Relaxed surfaces of CuInMg2S4 (Pmn21)

Miller indices refer to the conventional cell with roughly a = 7.9 Å, b = 6.8 Å, c = 6.4 Å. A slab's termination, or an adsorbate's site, needn't be the most stable one. Unless it was free, the lattice is the bulk crystal's, which may come from another functional.

A (110) slab (4 Cu, 4 In, 8 Mg and 16 S atoms), relaxed in r2SCAN+rVV10:
32
Lattice="6.4483 0 0 0 10.4457 0 0 0 23.8591" pbc="T T F"
S 4.156 9.745 7.087
S 0.763 7.353 7.483
Cu 6.236 9.345 7.784
Mg 3.037 7.86 7.95
S 4 3.104 8.34
S 0.802 0.663 8.828
In 3.322 0.782 8.818
Mg 6.288 2.851 8.884
In 0.03 6.743 9.719
S 3.999 6.747 9.855
Mg 3.258 4.462 10.211
S 0.819 4.448 10.342
Mg 0.048 10.396 11.063
S 4.041 10.393 11.081
S 0.941 8.193 11.517
Cu 3.247 8.244 11.466
S 4.165 3.709 12.342
Cu 0.023 3.658 12.393
S 0.817 1.51 12.779
Mg 3.272 1.507 12.796
S 4.043 7.455 13.517
Mg 0.034 7.44 13.649
S 0.775 5.155 14.004
In 3.254 5.159 14.14
In 0.098 0.674 15.042
S 4.026 0.794 15.031
Mg 3.064 9.052 14.975
S 0.776 8.798 15.52
Mg 6.261 4.042 15.909
Cu 3.012 2.557 16.076
S 3.987 4.549 16.376
S 0.932 2.157 16.773

A (101) slab (6 Cu, 6 In, 12 Mg and 24 S atoms), relaxed in r2SCAN+rVV10 with the first 22 atoms held:
48
Lattice="6.8201 0 0 0 10.2069 0 0 0 29.3355" pbc="T T F"
S 2.247 3.152 11.595
S 4.573 8.255 11.595
Cu 5.668 0.015 12.168
Cu 1.153 5.119 12.168
S 5.777 4.636 12.76
S 1.043 9.74 12.76
Mg 2.256 1.532 13.431
Mg 4.564 6.635 13.431
S 4.573 0.973 13.979
S 2.247 6.077 13.979
In 5.695 3.071 14.681
In 1.125 8.175 14.681
S 1.169 2.5 15.381
S 5.651 7.603 15.381
Mg 2.256 4.605 15.936
Mg 4.564 9.709 15.936
S 4.573 4.182 16.594
S 2.247 9.285 16.594
Cu 1.153 1.045 17.167
Cu 5.668 6.148 17.167
S 5.777 0.562 17.759
S 1.043 5.666 17.759
S 1.143 3.466 7.599
S 5.588 8.485 7.579
Cu 0.632 9.273 8.194
Mg 4.667 0.129 8.739
Mg 2.219 5.168 8.753
S 4.578 4.978 8.951
S 2.306 10.198 9.118
In 1.104 2.186 9.582
In 5.607 7.06 9.634
S 5.681 1.486 10.406
S 1.116 6.581 10.369
Mg 4.558 3.592 10.925
Mg 2.244 8.624 11.002
Mg 4.58 2.57 18.398
Mg 2.205 7.685 18.456
S 2.245 2.033 18.948
S 4.569 7.163 18.967
In 5.744 9.243 19.732
In 1.284 4.206 19.778
S 5.704 3.68 20.307
S 1.155 8.59 20.461
Mg 2.474 0.344 20.636
Mg 4.276 5.577 20.752
Cu 5.206 1.837 21.236
S 4.55 10.1 21.75
S 2.287 4.997 21.782

A (113) slab (12 Cu, 12 In, 24 Mg and 48 S atoms), relaxed in r2SCAN+rVV10 with the first 36 atoms held:
96
Lattice="10.4457 0 0 2.9131 16.7854 0 0 0 26.0922" pbc="T T F"
Cu 6.697 0.331 10.918
S 8.13 2.16 10.984
S 11.802 10.27 11.139
In 2.191 7.938 11.263
Mg 5.888 15.928 11.435
S 4.553 1.009 11.5
S 8.225 9.093 11.591
Mg 8.927 6.77 11.754
In 12.624 14.757 11.918
S 3.676 16.709 12.085
Cu 5.205 5.566 12.232
S 4.491 7.776 12.177
Mg 8.877 13.549 12.425
S 10.324 15.52 12.447
Mg 1.485 4.38 12.748
S 11.139 6.681 12.765
Cu 5.157 12.347 12.903
S 6.591 14.176 12.969
S 7.349 5.501 13.124
In 8.184 3.169 13.247
Mg 11.881 11.159 13.42
S 3.013 13.025 13.485
S 3.772 4.324 13.576
Mg 4.474 2.001 13.738
In 8.171 9.988 13.902
S 9.669 11.939 14.07
Cu 0.752 0.797 14.217
S 10.484 3.006 14.162
Mg 4.424 8.78 14.41
S 5.871 10.751 14.431
S 6.686 1.912 14.75
Mg 10.391 16.396 14.733
Cu 11.15 7.578 14.887
S 2.138 9.406 14.953
S 2.896 0.732 15.108
In 6.644 15.185 15.232
S 7.363 3.146 7.09
S 3.113 10.658 7.399
S 3.526 1.948 7.58
In 8.302 1.145 7.786
Mg 11.971 9.1 7.831
S 9.652 9.693 7.84
S 0.167 0.666 8.115
Mg 7.309 16.74 8.27
S 5.912 8.431 8.445
In 8.263 7.91 8.545
S 9.596 16.218 8.653
S 2.164 6.986 8.926
Cu 3.518 15.468 8.893
Mg 4.531 6.582 9.005
S 5.745 15.045 9.088
Mg 7.415 3.902 9.342
Mg 10.355 14.1 9.266
S 9.015 5.802 9.498
Mg 2.9 11.445 9.546
Cu 11.193 5.376 9.562
S 12.661 13.811 9.614
In 3.697 2.742 9.812
In 6.572 12.888 9.828
S 5.252 4.653 10.141
Cu 9.722 10.077 10.1
S 8.926 12.43 10.197
Mg 10.449 1.528 10.407
S 1.423 3.499 10.509
Mg 5.922 9.171 10.786
S 5.007 11.41 10.841
Mg 7.649 6.318 15.504
S 9.053 8.366 15.532
S 12.676 16.287 15.518
Mg 2.695 13.872 15.807
S 5.347 7.039 15.869
In 3.862 5.025 15.988
S 8.971 14.965 16.054
S 1.582 5.914 16.242
Cu 9.567 12.666 16.315
Mg 10.511 4.021 16.424
S 5.018 13.791 16.522
Mg 5.894 11.497 16.863
Cu 6.425 2.303 17.002
S 11.691 12.594 17.189
S 8.636 5.197 17.337
Cu 4.902 8.517 17.326
In 2.173 10.32 17.35
Mg 3.029 1.531 17.527
Mg 9.283 10.036 17.461
In 9.51 0.842 17.562
S 4.592 3.413 17.61
Mg 10.33 6.918 17.622
S 8.007 11.907 17.782
Cu 5.746 15.134 18.001
S 0.8 2.381 18.068
Mg 8.709 16.19 18.141
S 4.401 10.276 18.375
S 7.407 1.12 18.624
S 10.992 8.96 18.693
S 6.64 16.653 19.149

A (310) slab (10 Cu, 10 In, 20 Mg and 40 S atoms), relaxed in r2SCAN+rVV10:
80
Lattice="6.4483 0 0 0 21.9369 0 0 0 26.221" pbc="T T F"
S 3.882 0.447 7.128
S 0.645 8.258 7.462
S 3.919 18.375 7.727
In 6.141 0.618 7.842
S 0.919 2.64 8.048
Mg 2.915 8.483 8.116
S 4.091 14.45 8.109
Mg 6.205 18.402 8.274
Cu 3.013 1.985 8.488
Mg 3.246 20.546 8.574
S 0.796 20.516 8.685
Cu 6.153 14.447 8.9
Mg 0.037 10.26 8.977
S 4.065 10.408 8.952
S 0.754 16.446 9.216
In 3.28 16.459 9.18
S 4.039 6.81 9.493
S 0.832 12.595 9.517
Mg 3.319 12.663 9.526
In 0.059 7.057 9.603
S 4.042 2.931 10.277
Mg 0.075 3.005 10.291
Cu 3.423 8.842 10.66
S 1.093 8.972 10.799
Cu 6.432 20.934 10.845
S 4.121 20.881 10.854
Mg 3.246 5.145 11.076
S 0.799 5.18 11.102
Mg 0.027 16.889 11.52
S 4.019 16.883 11.553
S 0.741 1.049 11.657
In 3.225 1.078 11.722
S 4.043 13.172 11.845
In 0.068 13.044 11.854
S 0.774 19.153 12.16
Mg 3.234 19.084 12.262
S 4.175 9.113 12.743
S 0.958 15.126 12.892
Cu 3.284 15.112 12.9
Mg 0.132 9.176 12.979
Mg 3.356 11.334 13.242
Cu 0.059 5.398 13.321
S 4.182 5.384 13.329
S 0.951 11.397 13.478
Mg 0.01 1.426 13.959
S 3.998 1.357 14.061
S 0.819 7.338 14.376
In 3.292 7.466 14.367
In 0.001 19.432 14.499
S 3.965 19.461 14.564
S 0.795 3.627 14.668
Mg 3.251 3.621 14.701
S 4.023 15.331 15.119
Mg 0.022 15.365 15.145
S 4.317 11.538 15.422
Cu 3.208 21.513 15.376
S 0.897 21.566 15.367
Cu 0.199 11.668 15.561
Mg 3.3 17.505 15.93
S 0.818 17.579 15.944
In 3.283 13.453 16.618
Mg 0.095 7.847 16.695
S 4.056 7.915 16.704
S 0.814 13.7 16.728
In 0.056 4.051 17.041
S 3.978 4.064 17.005
Mg 3.261 10.25 17.243
Cu 2.929 6.063 17.321
S 0.841 10.102 17.269
S 4.02 21.931 17.536
Mg 0.021 21.901 17.647
Cu 6.237 18.525 17.733
Mg 2.981 2.108 17.947
S 0.867 6.06 18.112
Mg 6.139 12.027 18.105
S 4.143 17.87 18.173
In 2.917 19.892 18.379
S 0.695 2.135 18.494
S 3.87 12.252 18.759
S 0.658 20.063 19.093

A (010) slab (4 Cu, 4 In, 8 Mg and 16 S atoms), relaxed in r2SCAN+rVV10:
32
Lattice="6.4483 0 0 0 7.912 0 0 0 25.8937" pbc="T T F"
S 0.721 0 7.128
S 0.813 3.956 7.05
In 2.994 0 7.806
Cu 2.834 3.956 7.898
Mg 0.09 2.082 8.261
Mg 0.09 5.829 8.261
S 4.036 2.117 8.405
S 4.036 5.795 8.405
S 0.817 1.884 10.647
S 0.817 6.028 10.647
Mg 3.263 2.015 10.758
Mg 3.263 5.897 10.758
Cu 0.026 0 11.734
S 4.167 0 11.788
In 0.074 3.956 11.784
S 4.041 3.956 11.968
S 0.816 0 13.926
In 3.298 0 14.11
S 0.942 3.956 14.106
Cu 3.25 3.956 14.159
Mg 0.039 1.941 15.136
Mg 0.039 5.971 15.136
S 4.041 2.072 15.247
S 4.041 5.84 15.247
S 0.812 1.839 17.489
S 0.812 6.073 17.489
Mg 3.314 1.874 17.633
Mg 3.314 6.038 17.633
Cu 6.059 0 17.995
In 6.218 3.956 18.087
S 4.037 0 18.844
S 3.946 3.956 18.765

A (011) slab (12 Cu, 12 In, 24 Mg and 48 S atoms), relaxed in r2SCAN+rVV10 with the first 36 atoms held:
96
Lattice="7.912 0 0 0 18.7718 0 0 0 28.4033" pbc="T T F"
In 0 6.348 11.856
Cu 3.956 6.317 11.862
In 0 15.734 11.856
Cu 3.956 15.703 11.862
S 1.887 2.165 12.449
S 6.025 2.165 12.449
S 1.887 11.551 12.449
S 6.025 11.551 12.449
Cu 0 0.821 12.621
Cu 0 10.207 12.621
In 3.956 0.813 12.652
In 3.956 10.199 12.652
S 2.069 6.07 13.194
S 5.843 6.07 13.194
S 2.069 15.456 13.194
S 5.843 15.456 13.194
Mg 1.983 3.852 14.221
Mg 5.929 3.852 14.221
Mg 1.983 13.238 14.221
Mg 5.929 13.238 14.221
S 0 9.136 14.685
S 0 18.522 14.685
S 3.956 9.153 14.885
S 3.956 18.539 14.885
Mg 1.973 7.744 14.978
Mg 5.939 7.744 14.978
Mg 1.973 17.13 14.978
Mg 5.939 17.13 14.978
S 3.956 3.481 15.594
S 0 3.68 15.622
S 3.956 12.867 15.594
S 0 13.066 15.622
In 0 1.392 16.541
Cu 3.956 1.361 16.548
Cu 3.956 10.747 16.548
In 0 10.778 16.541
In 0 3.443 7.038
S 1.871 7.137 7.697
S 6.041 7.137 7.697
S 1.834 16.573 7.685
S 6.078 16.573 7.685
Cu 3.956 1.837 8.273
S 1.832 1.751 8.367
S 6.08 1.751 8.367
Cu 0 6.096 8.356
In 3.956 6.219 8.445
In 3.956 15.734 8.412
Cu 0 15.616 8.525
S 2.893 11.018 8.574
S 5.018 11.018 8.574
Mg 1.909 18.308 9.41
Mg 6.003 18.308 9.41
Mg 2.046 8.834 9.465
Mg 5.866 8.834 9.465
S 0 13.941 10.04
S 0 4.634 10.078
Mg 1.976 3.221 10.271
Mg 5.936 3.221 10.271
S 3.956 4.629 10.29
Mg 2.075 12.642 10.276
Mg 5.837 12.642 10.276
S 3.956 14.137 10.252
S 3.956 17.875 10.807
S 3.956 8.375 10.93
S 0 8.678 10.857
S 0 18.029 10.933
S 1.925 6.534 17.144
S 5.987 6.534 17.144
Cu 0 5.236 17.32
S 1.78 16.214 17.298
S 6.132 16.214 17.298
Cu 0 14.695 17.405
In 3.956 5.105 17.492
S 2.113 1.21 17.725
S 5.799 1.21 17.725
S 2.073 10.401 17.851
S 5.839 10.401 17.851
In 3.956 15.649 18.411
Mg 2.003 12.601 18.846
Mg 5.909 12.601 18.846
Mg 2.036 8.188 19.015
Mg 5.876 8.188 19.015
Mg 1.809 18.018 19.12
Mg 6.103 18.018 19.12
S 0 4.259 19.409
S 0 13.655 19.421
Mg 1.636 2.485 19.691
Mg 6.276 2.485 19.691
S 3.956 3.639 19.718
S 3.956 13.589 19.73
S 3.956 17.483 20.121
Cu 3.956 5.715 20.206
S 0 8.255 20.317
S 0 0.537 20.406
S 3.956 7.818 20.426
In 0 6.005 21.353

A (120) slab (8 Cu, 8 In, 16 Mg and 32 S atoms), relaxed in r2SCAN+rVV10:
64
Lattice="6.4483 0 0 0 17.2311 0 0 0 26.516" pbc="T T F"
S 0.688 14.906 7.146
S 3.932 0.13 7.447
S 0.786 4.509 7.804
In 2.968 15.183 7.825
Mg 6.2 16.907 8.027
S 4.228 6.92 8.209
Mg 3.035 4.91 8.457
S 0.871 11.219 8.583
Cu 6.325 6.338 8.748
Mg 0.074 13.366 9.009
S 4.015 13.459 9.145
Cu 2.873 11.503 9.423
S 0.8 0.925 9.726
Mg 3.232 1.007 9.662
In 0.033 3.342 9.793
S 4.005 3.255 9.94
S 0.848 7.675 10.302
In 3.344 7.781 10.304
Mg 0.127 10.015 10.467
S 4.104 10.119 10.668
S 0.781 14.568 11.097
Mg 3.233 14.483 11.278
Cu 6.434 16.729 11.381
S 4.121 16.758 11.398
S 0.956 4.119 11.946
Cu 3.265 4.137 11.979
S 4.08 6.295 12.196
Mg 0.076 6.386 12.211
S 0.806 10.772 12.774
Mg 3.253 10.872 12.818
In 0.039 13.103 12.983
S 4.005 13.184 13.147
S 0.781 0.415 13.369
In 3.264 0.495 13.533
Mg 0.029 2.726 13.698
S 4.03 2.826 13.742
Mg 3.3 7.213 14.305
S 0.856 7.303 14.32
Cu 0.041 9.461 14.537
S 4.18 9.479 14.57
S 0.897 14.072 15.118
Cu 3.21 14.1 15.135
Mg 0.009 16.346 15.238
S 4.005 16.261 15.419
S 0.88 3.479 15.848
Mg 3.351 3.583 16.049
In 0.12 5.817 16.212
S 4.072 5.923 16.214
S 0.781 10.343 16.576
In 3.257 10.256 16.723
S 4.024 12.673 16.79
Mg 0.007 12.591 16.854
Cu 6.097 2.095 17.093
S 0.791 0.14 17.371
Mg 3.298 0.232 17.507
Cu 3.101 7.26 17.768
S 4.095 2.379 17.933
Mg 6.259 8.689 18.059
S 1.004 6.678 18.307
Mg 2.976 13.922 18.489
S 4.01 9.09 18.712
In 6.192 15.647 18.691
S 0.707 13.468 19.069
S 3.913 15.923 19.37

A (112) slab (16 Cu, 16 In, 32 Mg and 64 S atoms), relaxed in r2SCAN+rVV10 with the first 48 atoms held:
128
Lattice="12.2758 0 0 2.6206 20.7264 0 0 0 25.3526" pbc="T T F"
S 12.085 0.711 10.731
S 13.395 11.074 10.731
Mg 5.534 9.858 10.827
Mg 6.844 20.221 10.827
Mg 9.749 0.298 11.269
S 5.211 1.675 11.262
Mg 11.059 10.661 11.269
S 6.522 12.038 11.262
Cu 3.59 3.325 11.495
S 11.358 4.566 11.523
Cu 4.901 13.688 11.495
S 12.668 14.929 11.523
Cu 9.114 4.13 11.938
Cu 10.425 14.493 11.938
S 4.617 5.356 11.958
S 5.928 15.719 11.958
Mg 2.978 7.154 12.198
Mg 4.288 17.517 12.198
S 10.858 8.457 12.282
S 12.168 18.82 12.282
Mg 8.503 7.957 12.64
Mg 9.814 18.32 12.64
S 4.124 9.238 12.712
S 5.435 19.602 12.712
S 8.926 1.992 12.828
S 10.236 12.356 12.828
In 1.064 0.606 12.865
In 2.375 10.969 12.865
In 6.558 1.45 13.33
S 2.185 2.783 13.263
In 7.869 11.814 13.33
S 3.496 13.146 13.263
S 8.295 5.678 13.466
S 9.606 16.041 13.466
Mg 12.71 4.462 13.562
Mg 14.02 14.825 13.562
Mg 5.96 5.265 14.005
S 1.422 6.642 13.997
Mg 7.27 15.629 14.005
S 2.733 17.005 13.997
Cu 12.077 8.292 14.23
Cu 13.387 18.655 14.23
S 7.569 9.533 14.259
S 8.879 19.897 14.259
Cu 5.325 9.097 14.673
S 13.104 10.323 14.694
Cu 6.636 19.46 14.673
S 14.414 20.687 14.694
S 14.533 19.767 6.936
S 6.899 12.928 7.356
S 5.545 0.92 7.454
In 10.591 0.737 7.796
S 11.139 3.115 7.767
S 12.476 13.304 7.782
S 5.095 5.753 7.856
In 12.245 10.687 7.871
S 6.466 16.877 7.907
Mg 7.28 19.22 8.048
In 4.931 12.185 8.349
In 3.493 1.727 8.388
S 11.783 17.258 8.374
S 10.371 6.995 8.458
Mg 11.042 14.998 8.553
Mg 9.646 4.751 8.672
S 4.24 9.923 8.725
Mg 4.307 16.237 8.772
Mg 3.025 5.759 8.853
S 5.284 20.252 8.974
Cu 2.942 19.895 9.053
S 8.563 0.26 9.155
S 9.861 10.671 9.174
Mg 8.147 12.403 9.319
Cu 10.518 18.834 9.258
Mg 6.808 1.932 9.368
Cu 9.066 8.608 9.359
Cu 2.148 9.583 9.402
S 2.358 3.517 9.508
S 3.703 14.012 9.497
Mg 12.283 2.982 9.912
Mg 13.652 13.381 9.856
S 7.819 4.069 10.008
In 6.141 5.923 10.003
S 9.201 14.528 10.015
S 1.757 7.409 10.054
In 7.489 16.259 10.069
S 3.048 17.78 10.109
S 8.587 18.559 10.377
In 11.629 6.878 10.545
In 12.941 17.207 10.535
S 7.24 8.099 10.551
Mg 10.059 1.658 15.02
S 5.717 3.061 14.985
Mg 11.423 12.112 14.999
S 7.079 13.447 15.016
S 11.181 3.82 15.364
Mg 4.731 12.851 15.391
Mg 3.346 2.495 15.494
S 4.965 6.948 15.522
S 12.624 14.215 15.495
S 6.488 17.212 15.647
In 9.422 5.558 15.709
In 10.749 16.004 15.743
S 10.445 7.784 15.824
Mg 10.532 19.833 16.043
S 12.04 18.026 16.055
S 3.265 0.243 16.2
In 2.605 6.354 16.198
Mg 2.754 9.782 16.232
In 4.031 16.895 16.173
S 4.852 10.675 16.277
Cu 7.396 2.978 16.502
Cu 0.673 3.951 16.531
Mg 8.672 9.479 16.482
Cu 2.249 14.398 16.519
Mg 3.706 20.191 16.537
S 8.607 1.188 16.833
Mg 6.926 15.127 16.919
Mg 11.983 9.143 16.998
S 10.464 11.111 17.001
S 2.654 4.136 17.235
S 4.313 14.546 17.158
Mg 6.523 6.948 17.393
Cu 9.845 13.129 17.365
S 7.856 4.94 17.45
S 9.283 15.176 17.593
S 1.801 8.183 17.706
S 3.162 18.335 17.832
S 7.362 8.873 18.32
